Relaxed structures: F-43m GaSb(100) on Fm-3m BaO(100)

4 cells of GaSb(100) on 5 of BaO(100), with [01-1] along [01-3]; the film is strained by +0.9% and +0.9% in the plane and −0.8% along its normal. The learned potential PET-MAD placed the film on the substrate, for up to three pairs of terminations. DFT then relaxed up to 6 Å on each side of the interface, with the rest of the substrate held and the rest of the film rigid, and the same atoms of each slab alone.

The interface (35 Ba, 32 Ga, 35 O and 32 Sb atoms), relaxed in r2SCAN+rVV10:
134
Lattice="3.9007 7.8013 0 -7.8013 3.9007 0 0 0 56" pbc="T T F"
Ba -3.901 3.9 7.285
Ba 0 3.9 7.285
Ba -3.901 7.8 7.285
Ba -0.001 7.8 7.285
Ba 3.9 7.8 7.285
O -1.955 1.942 7.423
O -5.856 5.843 7.423
O -1.955 5.843 7.423
O 1.946 5.843 7.423
O -1.955 9.743 7.423
O -0.007 0.004 9.957
Ba -1.947 1.954 10.015
O -3.908 3.905 9.957
O -0.007 3.905 9.957
Ba -5.848 5.855 10.015
Ba -1.947 5.855 10.015
Ba 1.953 5.855 10.015
O -3.908 7.806 9.957
O -0.007 7.806 9.957
Ba -1.947 9.755 10.015
Ba 0 0 12.795
O -1.95 1.95 12.795
Ba -3.901 3.901 12.795
Ba 0 3.901 12.795
O -5.851 5.851 12.795
O -1.95 5.851 12.795
O 1.95 5.851 12.795
Ba -3.901 7.801 12.795
Ba 0 7.801 12.795
O -1.95 9.752 12.795
O 0 0 15.553
Ba -1.95 1.95 15.553
O -3.901 3.901 15.553
O 0 3.901 15.553
Ba -5.851 5.851 15.553
Ba -1.95 5.851 15.553
Ba 1.95 5.851 15.553
O -3.901 7.801 15.553
O 0 7.801 15.553
Ba -1.95 9.752 15.553
Ba 0 0 18.312
O -1.95 1.95 18.312
Ba -3.901 3.901 18.312
Ba 0 3.901 18.312
O -5.851 5.851 18.312
O -1.95 5.851 18.312
O 1.95 5.851 18.312
Ba -3.901 7.801 18.312
Ba 0 7.801 18.312
O -1.95 9.752 18.312
Ba -1.95 1.952 21.112
O -3.853 3.86 21.149
Ba -1.947 5.84 21.067
Ba -5.863 5.859 21.061
Ba 1.951 5.865 21.067
O -3.899 7.803 21.142
Ba -1.938 9.747 21.061
O -0.047 0.045 21.151
O -0.028 3.852 21.194
O 0.029 7.855 21.192
O -1.943 5.817 23.595
O -5.829 5.891 23.601
O 1.938 5.901 23.595
O -1.973 9.726 23.601
Ba -3.896 7.802 23.826
Ba -3.979 4.039 23.868
Ba 0.149 3.981 23.904
Ba -0.143 7.727 23.904
Ba -3.826 11.569 23.873
O -1.955 1.958 24.39
Ga -1.953 1.968 26.215
Sb 0.257 0.928 27.286
Sb -4.157 3.022 27.287
Sb 1.653 5.075 27.323
Sb -1.655 6.679 27.325
Ga -3.9 7.829 27.479
Ga 0.94 2.936 28.916
Ga -2.932 4.782 28.892
Ga 2.93 6.972 28.891
Ga -0.942 8.818 28.918
Sb -4.861 5.872 30.428
Sb -2.942 9.782 30.429
Sb -0.978 3.914 30.464
Sb 0.977 7.839 30.464
Ga -1.951 1.976 31.966
Ga -5.851 3.926 31.966
Ga 0 5.877 31.966
Ga -3.901 7.827 31.966
Sb 0 1.001 33.481
Sb -3.901 2.951 33.481
Sb 1.95 4.902 33.481
Sb -1.951 6.852 33.481
Ga 0.975 2.951 34.996
Ga -2.926 4.902 34.996
Ga 2.925 6.852 34.996
Ga -0.976 8.802 34.996
Sb -0.976 3.926 36.511
Sb -4.876 5.877 36.511
Sb 0.975 7.827 36.511
Sb -2.926 9.777 36.511
Ga -1.951 1.976 38.026
Ga -5.851 3.926 38.026
Ga 0 5.877 38.026
Ga -3.901 7.827 38.026
Sb 0 1.001 39.541
Sb -3.901 2.951 39.541
Sb 1.95 4.902 39.541
Sb -1.951 6.852 39.541
Ga 0.975 2.951 41.056
Ga -2.926 4.902 41.056
Ga 2.925 6.852 41.056
Ga -0.976 8.802 41.056
Sb -0.976 3.926 42.571
Sb -4.876 5.877 42.571
Sb 0.975 7.827 42.571
Sb -2.926 9.777 42.571
Ga -1.951 1.976 44.086
Ga -5.851 3.926 44.086
Ga 0 5.877 44.086
Ga -3.901 7.827 44.086
Sb 0.009 1 45.591
Sb -3.907 2.958 45.591
Sb 1.944 4.909 45.591
Sb -1.941 6.851 45.591
Ga 0.978 2.953 47.152
Ga -2.924 4.904 47.151
Ga 2.927 6.854 47.151
Ga -0.973 8.804 47.152
Sb -1.113 3.65 48.746
Sb -4.728 6.168 48.748
Sb 1.123 8.118 48.748
Sb -3.064 9.501 48.746
Ga -5.842 3.932 48.837
Ga 0.009 5.883 48.837

The strained slab of F-43m GaSb(100) alone (32 Ga and 32 Sb atoms), relaxed in r2SCAN+rVV10:
64
Lattice="3.9007 7.8013 0 -7.8013 3.9007 0 0 0 35.84" pbc="T T F"
Ga -1.951 1.979 7.07
Ga -3.902 7.829 7.07
Sb 0.315 0.846 7.164
Sb -4.217 3.112 7.164
Sb 1.634 5.062 7.164
Sb -1.636 6.697 7.165
Ga 0.974 2.954 8.794
Ga -2.926 4.904 8.794
Ga 2.925 6.854 8.793
Ga -0.976 8.805 8.794
Sb -0.98 3.921 10.343
Sb -4.873 5.887 10.343
Sb 0.978 7.837 10.343
Sb -2.93 9.772 10.343
Ga -1.95 1.978 11.861
Ga -5.851 3.929 11.861
Ga 0 5.879 11.861
Ga -3.901 7.829 11.861
Sb 0 1.003 13.376
Sb -3.901 2.953 13.376
Sb 1.95 4.904 13.376
Sb -1.951 6.854 13.376
Ga 0.975 2.953 14.891
Ga -2.926 4.904 14.891
Ga 2.925 6.854 14.891
Ga -0.975 8.804 14.891
Sb -0.975 3.929 16.405
Sb -4.876 5.879 16.405
Sb 0.975 7.829 16.405
Sb -2.926 9.78 16.405
Ga -1.95 1.978 17.921
Ga -5.851 3.929 17.921
Ga 0 5.879 17.921
Ga -3.901 7.829 17.921
Sb 0 1.003 19.436
Sb -3.901 2.953 19.436
Sb 1.95 4.904 19.436
Sb -1.951 6.854 19.436
Ga 0.975 2.953 20.95
Ga -2.926 4.904 20.95
Ga 2.925 6.854 20.95
Ga -0.975 8.804 20.95
Sb -0.975 3.929 22.465
Sb -4.876 5.879 22.465
Sb 0.975 7.829 22.465
Sb -2.926 9.78 22.465
Ga -1.95 1.978 23.98
Ga -5.851 3.929 23.98
Ga 0 5.879 23.98
Ga -3.901 7.829 23.98
Sb 0.009 1.002 25.485
Sb -3.907 2.96 25.486
Sb 1.944 4.91 25.486
Sb -1.941 6.854 25.485
Ga 0.978 2.955 27.047
Ga -2.923 4.906 27.046
Ga 2.928 6.856 27.046
Ga -0.972 8.806 27.047
Sb -1.113 3.652 28.641
Sb -4.728 6.17 28.643
Sb 1.123 8.12 28.643
Sb -3.063 9.503 28.641
Ga -5.842 3.934 28.732
Ga 0.009 5.885 28.732

The interface (35 Ba, 32 Ga, 35 O and 32 Sb atoms), relaxed in r2SCAN+rVV10:
134
Lattice="3.9007 7.8013 0 -7.8013 3.9007 0 0 0 57.6" pbc="T T F"
Ba -3.901 3.9 6.69
Ba 0 3.9 6.69
Ba -3.901 7.8 6.69
Ba -0.001 7.8 6.69
Ba 3.9 7.8 6.69
O -1.955 1.942 6.828
O -5.856 5.843 6.828
O -1.955 5.843 6.828
O 1.946 5.843 6.828
O -1.955 9.743 6.828
O -0.007 0.004 9.362
Ba -1.947 1.954 9.42
O -3.908 3.905 9.362
O -0.007 3.905 9.362
Ba -5.848 5.855 9.42
Ba -1.947 5.855 9.42
Ba 1.953 5.855 9.42
O -3.908 7.806 9.362
O -0.007 7.806 9.362
Ba -1.947 9.755 9.42
Ba 0 0 12.2
O -1.95 1.95 12.2
Ba -3.901 3.901 12.2
Ba 0 3.901 12.2
O -5.851 5.851 12.2
O -1.95 5.851 12.2
O 1.95 5.851 12.2
Ba -3.901 7.801 12.2
Ba 0 7.801 12.2
O -1.95 9.752 12.2
O 0 0 14.958
Ba -1.95 1.95 14.958
O -3.901 3.901 14.958
O 0 3.901 14.958
Ba -5.851 5.851 14.958
Ba -1.95 5.851 14.958
Ba 1.95 5.851 14.958
O -3.901 7.801 14.958
O 0 7.801 14.958
Ba -1.95 9.752 14.958
Ba 0 0 17.716
O -1.95 1.95 17.716
Ba -3.901 3.901 17.716
Ba 0 3.901 17.716
O -5.851 5.851 17.716
O -1.95 5.851 17.716
O 1.95 5.851 17.716
Ba -3.901 7.801 17.716
Ba 0 7.801 17.716
O -1.95 9.752 17.716
Ba -1.964 1.902 20.474
O 0.002 3.854 20.519
Ba -5.853 5.784 20.478
Ba -1.95 5.824 20.465
Ba 1.977 5.807 20.479
O -3.93 3.815 20.58
O -3.89 7.796 20.579
O -0.04 7.777 20.571
Ba -1.956 9.704 20.569
O -3.859 11.629 20.601
O -1.991 1.844 23.01
O -5.882 5.784 23.047
O -2.008 5.837 22.991
O 1.933 5.78 23.044
Ba 0.033 3.815 23.202
Ba -0.078 0.058 23.336
Ba -3.773 3.896 23.281
Ba -4.032 7.639 23.313
Ba 0.082 7.584 23.279
O -2.037 9.715 23.469
Sb -1.862 9.5 25.51
Sb -1.739 4.455 26.206
Ga -6.117 3.208 27.718
Ga -3.326 8.743 27.718
Ga -1.672 2.471 27.793
Ga -0.132 5.553 27.819
Sb 0.111 0.995 29.042
Sb 2.116 4.907 29.007
Sb -3.872 2.975 29.145
Sb -1.893 6.972 29.139
Ga 1.102 2.964 30.588
Ga -2.836 4.944 30.61
Ga 2.986 6.874 30.609
Ga -0.865 8.833 30.685
Sb -0.874 3.962 32.148
Sb -4.775 5.912 32.148
Sb 1.076 7.863 32.148
Sb -2.825 9.813 32.148
Ga -1.85 2.011 33.663
Ga -5.75 3.962 33.663
Ga 0.101 5.912 33.663
Ga -3.8 7.862 33.663
Sb 0.101 1.036 35.178
Sb -3.8 2.987 35.178
Sb 2.051 4.937 35.178
Sb -1.85 6.887 35.178
Ga 1.076 2.987 36.694
Ga -2.825 4.937 36.694
Ga 3.026 6.887 36.694
Ga -0.874 8.838 36.694
Sb -0.874 3.962 38.209
Sb -4.775 5.912 38.209
Sb 1.076 7.863 38.209
Sb -2.825 9.813 38.209
Ga -1.85 2.011 39.724
Ga -5.75 3.962 39.724
Ga 0.101 5.912 39.724
Ga -3.8 7.862 39.724
Sb 0.101 1.036 41.239
Sb -3.8 2.987 41.239
Sb 2.051 4.937 41.239
Sb -1.85 6.887 41.239
Ga 1.076 2.987 42.753
Ga -2.825 4.937 42.753
Ga 3.026 6.887 42.753
Ga -0.874 8.838 42.753
Sb -0.874 3.962 44.268
Sb -4.775 5.912 44.268
Sb 1.076 7.863 44.268
Sb -2.825 9.813 44.268
Ga -1.839 2.03 45.785
Ga -5.759 3.941 45.793
Ga 0.092 5.891 45.793
Ga -3.79 7.881 45.785
Sb 0.107 1.056 47.328
Sb -3.787 3.002 47.327
Sb 2.064 4.952 47.327
Sb -1.843 6.907 47.328
Ga -3.332 5.214 48.728
Ga -6.199 6.647 48.732
Ga 2.519 7.164 48.728
Ga -0.348 8.597 48.732
Sb -4.817 5.825 50.709
Sb 1.034 7.776 50.709

The strained slab of F-43m GaSb(100) alone (32 Ga and 32 Sb atoms), relaxed in r2SCAN+rVV10:
64
Lattice="3.9007 7.8013 0 -7.8013 3.9007 0 0 0 38.4" pbc="T T F"
Sb -0.415 3.396 6.749
Sb -3.554 9.838 6.869
Ga -1.605 2.199 8.638
Ga -0.174 5.064 8.64
Ga -6.047 3.158 8.653
Ga -3.607 8.037 8.651
Sb -3.835 2.652 10.049
Sb 0.065 0.721 10.091
Sb 2.011 4.611 10.091
Sb -1.874 6.576 10.05
Ga 1.035 2.668 11.617
Ga -2.887 4.629 11.598
Ga 2.98 6.571 11.608
Ga -0.894 8.51 11.616
Sb -0.916 3.643 13.136
Sb -4.816 5.594 13.136
Sb 1.035 7.544 13.136
Sb -2.866 9.495 13.136
Ga -1.891 1.693 14.652
Ga -5.792 3.643 14.652
Ga 0.059 5.594 14.652
Ga -3.841 7.544 14.652
Sb 0.059 0.718 16.166
Sb -3.841 2.668 16.166
Sb 2.01 4.619 16.166
Sb -1.891 6.569 16.166
Ga 1.035 2.668 17.681
Ga -2.866 4.619 17.681
Ga 2.985 6.569 17.681
Ga -0.916 8.519 17.681
Sb -0.916 3.643 19.196
Sb -4.816 5.594 19.196
Sb 1.035 7.544 19.196
Sb -2.866 9.495 19.196
Ga -1.891 1.693 20.711
Ga -5.792 3.643 20.711
Ga 0.059 5.594 20.711
Ga -3.841 7.544 20.711
Sb 0.059 0.718 22.226
Sb -3.841 2.668 22.226
Sb 2.01 4.619 22.226
Sb -1.891 6.569 22.226
Ga 1.035 2.668 23.741
Ga -2.866 4.619 23.741
Ga 2.985 6.569 23.741
Ga -0.916 8.519 23.741
Sb -0.916 3.643 25.256
Sb -4.816 5.594 25.256
Sb 1.035 7.544 25.256
Sb -2.866 9.495 25.256
Ga -1.881 1.712 26.773
Ga -5.801 3.623 26.781
Ga 0.05 5.573 26.781
Ga -3.831 7.563 26.773
Sb 0.066 0.738 28.316
Sb -3.829 2.683 28.315
Sb 2.022 4.634 28.315
Sb -1.885 6.589 28.316
Ga -3.373 4.896 29.716
Ga -6.24 6.329 29.72
Ga 2.478 6.846 29.716
Ga -0.389 8.279 29.72
Sb -4.858 5.507 31.697
Sb 0.993 7.457 31.697
